Relaxed surfaces of SeTe2 (P21/c)

Miller indices refer to the conventional cell with roughly a = 5.5 Å, b = 4.5 Å, c = 16.6 Å, beta = 85.7°. A slab's termination, or an adsorbate's site, needn't be the most stable one. Unless it was free, the lattice is the bulk crystal's, which may come from another functional.

A (001) slab (4 Se and 8 Te atoms), relaxed in r2SCAN:
12
Lattice="4.5904 0 0 0 5.5168 0 0 0 28.3824" pbc="T T F"
Te 2.663 2.761 7.104
Se 4.208 4.574 8.036
Te 2.589 0.844 9.075
Te 0.289 2.772 11.014
Se 1.908 4.55 12.03
Te 0.349 0.847 13.002
Te 4.242 3.409 15.381
Se 2.683 5.223 16.353
Te 4.302 1.483 17.368
Te 2.002 3.412 19.307
Se 0.382 5.198 20.346
Te 1.928 1.495 21.279

A (001) slab (4 Se and 8 Te atoms), relaxed in r2SCAN:
12
Lattice="4.5904 0 0 0 5.5168 0 0 0 28.8651" pbc="T T F"
Te 0.347 2.738 7.16
Se 1.903 4.542 8.09
Te 0.351 0.829 9.116
Te 4.206 3.406 11.488
Se 2.664 5.222 12.477
Te 4.3 1.482 13.481
Te 2.005 3.404 15.384
Se 0.369 5.181 16.389
Te 1.911 1.481 17.377
Te 2.647 4.057 19.749
Se 4.198 0.345 20.776
Te 2.643 2.148 21.705

A (011) slab (12 Se and 24 Te atoms), relaxed in r2SCAN:
36
Lattice="5.5168 0 0 1.2611 17.1211 0 0 0 27.9276" pbc="T T F"
Se 6.459 16.093 7.161
Se 0.978 11.79 8.339
Te 4.652 14.783 8.424
Te 2.719 16.705 8.908
Te 4.079 6.093 9.08
Te 4.683 10.437 9.539
Te 2.121 7.934 9.577
Te 4.035 1.684 10.166
Te 2.743 12.325 10.177
Te 2.075 3.56 10.672
Se 5.832 6.616 10.897
Se 6.441 14.947 11.5
Se 0.305 2.152 11.969
Se 0.966 10.541 12.755
Te 4.668 13.55 12.831
Te 4.035 4.792 13.34
Te 2.739 15.489 13.263
Te 2.12 6.713 13.95
Te 4.658 9.178 13.978
Te 2.743 11.099 14.588
Te 4.039 0.401 14.665
Te 2.11 2.34 15.096
Se 5.812 5.349 15.172
Se 6.473 13.738 15.959
Se 0.337 0.943 16.428
Se 0.946 9.274 17.031
Te 4.703 12.33 17.255
Te 4.035 3.565 17.751
Te 2.743 14.207 17.761
Te 2.095 5.454 18.389
Te 4.657 7.956 18.351
Te 2.699 9.797 18.847
Te 5.32 16.306 19.019
Te 2.125 1.108 19.504
Se 5.8 4.1 19.588
Se 1.58 16.918 20.766

A (010) slab (12 Se and 24 Te atoms), relaxed in r2SCAN:
36
Lattice="5.5168 0 0 1.2611 16.4942 0 0 0 29.5319" pbc="T T F"
Se 6.447 14.298 7.104
Te 2.707 15.33 8.634
Te 4.644 13.358 8.67
Te 4.024 1.23 9.361
Te 2.066 3.138 9.382
Se 0.982 10.429 9.397
Te 4.692 9.44 10.922
Se 0.315 2.128 10.984
Te 2.749 11.419 11.025
Te 4.067 5.107 11.601
Te 2.099 7.045 11.605
Se 6.442 14.318 11.639
Se 5.835 6.128 13.222
Te 2.741 15.286 13.199
Te 4.678 13.314 13.291
Te 2.121 3.168 13.89
Te 4.043 1.171 13.953
Se 0.98 10.385 14.029
Se 0.349 2.138 15.503
Te 4.673 9.418 15.579
Te 2.751 11.415 15.642
Te 4.047 5.066 16.241
Te 2.11 7.039 16.333
Se 6.466 14.375 16.309
Se 5.811 6.071 17.893
Te 4.697 13.355 17.931
Te 2.73 15.292 17.927
Te 2.118 3.172 18.507
Se 0.945 10.375 18.548
Te 4.061 1.193 18.61
Se 0.352 2.182 20.134
Te 4.654 9.478 20.171
Te 2.696 11.385 20.15
Te 4.014 5.111 20.862
Te 2.077 7.083 20.898
Se 5.816 6.051 22.428

A (012) slab (12 Se and 24 Te atoms), relaxed in r2SCAN:
36
Lattice="5.5168 0 0 1.2611 18.8772 0 0 0 24.9179" pbc="T T F"
Te 4.068 11.041 7.231
Te 3.998 6.417 7.341
Se 5.227 2.322 7.75
Se 6.534 16.722 7.891
Te 2.061 8.158 8.197
Te 2.112 12.706 8.162
Te 3.42 0.731 8.649
Te 4.724 15.129 8.748
Se 5.821 11.112 9.117
Se 5.797 6.493 9.155
Te 1.479 2.454 9.601
Te 2.782 16.815 9.807
Te 4.014 8.769 11.082
Te 4.028 4.174 11.377
Se 5.195 0.157 11.699
Se 0.988 14.466 11.927
Te 2.096 10.489 12.127
Te 2.094 5.964 12.236
Te 4.683 17.378 12.682
Te 4.682 12.853 12.791
Se 5.79 8.876 12.991
Se 0.322 4.308 13.219
Te 1.489 0.291 13.541
Te 2.764 14.573 13.836
Te 3.996 6.527 15.111
Te 4.038 2.011 15.317
Se 0.957 12.231 15.801
Se 6.498 16.849 15.763
Te 2.054 8.213 16.17
Te 2.097 3.735 16.269
Te 4.717 15.184 16.721
Te 4.666 10.636 16.756
Se 5.761 6.621 17.027
Se 0.29 2.143 17.168
Te 2.78 16.925 17.577
Te 2.71 12.302 17.687
